Relaxed surfaces of ZrNi2Si2 (I4/mmm)

Miller indices refer to the conventional cell with roughly a = 3.8 Å, c = 9.7 Å. A slab's termination, or an adsorbate's site, needn't be the most stable one. Unless it was free, the lattice is the bulk crystal's, which may come from another functional.

A (103) slab (8 Ni, 8 Si and 4 Zr atoms), relaxed in r2SCAN:
20
Lattice="3.7522 0 0 -1.8761 7.4084 0 0 0 23.5396" pbc="T T F"
Si 0 6.615 7.723
Ni 1.876 1.483 7.795
Si 0 2.506 8.266
Zr 1.876 4.629 8.301
Ni 0 0.1 8.661
Ni 0 6.168 9.959
Si 0 3.875 10.215
Zr 1.876 1.705 10.526
Si 1.876 6.945 10.877
Ni 1.876 4.712 11.166
Ni 0 3.26 12.373
Si 0 1.027 12.663
Zr 0 6.268 13.013
Si 1.876 4.097 13.325
Ni 1.876 1.804 13.58
Ni 0 0.464 14.879
Zr 0 3.343 15.238
Si 1.876 5.466 15.273
Ni 0 6.489 15.745
Si 1.876 1.357 15.817

A (103) slab with H added as an adsorbate (1 H, 16 Ni, 16 Si and 8 Zr atoms), relaxed in r2SCAN with the first 20 atoms held:
41
Lattice="7.5044 0 0 -1.8761 7.4084 0 0 0 23.5396" pbc="T T F"
Ni 1.876 1.483 6.545
Ni 5.628 1.483 6.545
Si 0 6.615 6.473
Si 3.752 6.615 6.473
Si 0 2.506 7.016
Si 3.752 2.506 7.016
Zr 1.876 4.629 7.051
Zr 5.628 4.629 7.051
Ni 0 0.1 7.411
Ni 3.752 0.1 7.411
Ni 0 6.168 8.709
Ni 3.752 6.168 8.709
Si 0 3.875 8.965
Si 3.752 3.875 8.965
Zr 1.876 1.705 9.276
Zr 5.628 1.705 9.276
Si 1.876 6.945 9.627
Si 5.628 6.945 9.627
Ni 1.876 4.712 9.916
Ni 5.628 4.712 9.916
Ni 0 3.259 11.123
Ni 3.754 3.264 11.124
Si -0.005 1.026 11.414
Si 3.758 1.029 11.412
Zr -0.002 6.26 11.745
Zr 3.757 6.273 11.76
Si 1.877 4.097 12.069
Si 5.629 4.098 12.07
Ni 1.876 1.816 12.325
Ni 5.63 1.813 12.355
Ni -0.014 0.458 13.636
Ni 3.765 0.475 13.637
Zr 0.007 3.358 13.991
Zr 3.746 3.36 13.994
Si 1.88 5.509 13.977
Si 5.624 5.464 14.02
Si 1.872 1.267 14.496
Ni -0.002 6.447 14.544
Ni 3.753 6.497 14.5
Si 5.63 1.38 14.596
H 1.876 2.763 15.212

A (103) slab with H added as an adsorbate (1 H, 16 Ni, 16 Si and 8 Zr atoms), relaxed in r2SCAN with the first 20 atoms held:
41
Lattice="7.5044 0 0 -1.8761 7.4084 0 0 0 23.5396" pbc="T T F"
Ni 1.876 1.483 6.545
Ni 5.628 1.483 6.545
Si 0 6.615 6.473
Si 3.752 6.615 6.473
Si 0 2.506 7.016
Si 3.752 2.506 7.016
Zr 1.876 4.629 7.051
Zr 5.628 4.629 7.051
Ni 0 0.1 7.411
Ni 3.752 0.1 7.411
Ni 0 6.168 8.709
Ni 3.752 6.168 8.709
Si 0 3.875 8.965
Si 3.752 3.875 8.965
Zr 1.876 1.705 9.276
Zr 5.628 1.705 9.276
Si 1.876 6.945 9.627
Si 5.628 6.945 9.627
Ni 1.876 4.712 9.916
Ni 5.628 4.712 9.916
Ni -0.008 3.256 11.12
Ni 3.76 3.253 11.121
Si -0.001 1.025 11.411
Si 3.752 1.021 11.417
Zr -0.005 6.26 11.761
Zr 3.76 6.253 11.759
Si 1.876 4.087 12.049
Si 5.628 4.078 12.08
Ni 1.874 1.812 12.334
Ni 5.629 1.79 12.339
Ni -0.011 0.461 13.624
Ni 3.76 0.488 13.644
Zr 0.025 3.365 14.007
Zr 3.725 3.368 14.008
Si 1.884 5.531 13.969
Si 5.617 5.46 14.019
Si 1.868 1.303 14.536
Ni -0.007 6.464 14.473
Ni 3.755 6.51 14.483
Si 5.633 1.395 14.582
H 1.879 4.019 14.876

A (103) slab with N added as an adsorbate (1 N, 16 Ni, 16 Si and 8 Zr atoms), relaxed in r2SCAN with the first 20 atoms held:
41
Lattice="7.5044 0 0 -1.8761 7.4084 0 0 0 23.5396" pbc="T T F"
Ni 1.876 1.483 6.545
Ni 5.628 1.483 6.545
Si 0 6.615 6.473
Si 3.752 6.615 6.473
Si 0 2.506 7.016
Si 3.752 2.506 7.016
Zr 1.876 4.629 7.051
Zr 5.628 4.629 7.051
Ni 0 0.1 7.411
Ni 3.752 0.1 7.411
Ni 0 6.168 8.709
Ni 3.752 6.168 8.709
Si 0 3.875 8.965
Si 3.752 3.875 8.965
Zr 1.876 1.705 9.276
Zr 5.628 1.705 9.276
Si 1.876 6.945 9.627
Si 5.628 6.945 9.627
Ni 1.876 4.712 9.916
Ni 5.628 4.712 9.916
Ni -0.012 3.282 11.149
Ni 3.76 3.287 11.145
Si -0.012 1.038 11.41
Si 3.765 1.045 11.403
Zr -0.008 6.291 11.727
Zr 3.761 6.279 11.726
Si 1.875 4.098 12.062
Si 5.625 4.108 12.111
Ni 1.874 1.79 12.315
Ni 5.632 1.841 12.351
Ni -0.01 0.461 13.616
Ni 3.766 0.534 13.622
Si 1.894 5.643 13.847
Si 5.604 5.485 14.051
Zr 0.168 3.414 14.157
Zr 3.578 3.397 14.153
Ni 0.001 6.44 14.528
Ni 3.75 6.548 14.504
Si 1.864 1.23 14.579
Si 5.645 1.424 14.591
N 1.868 2.799 15.28
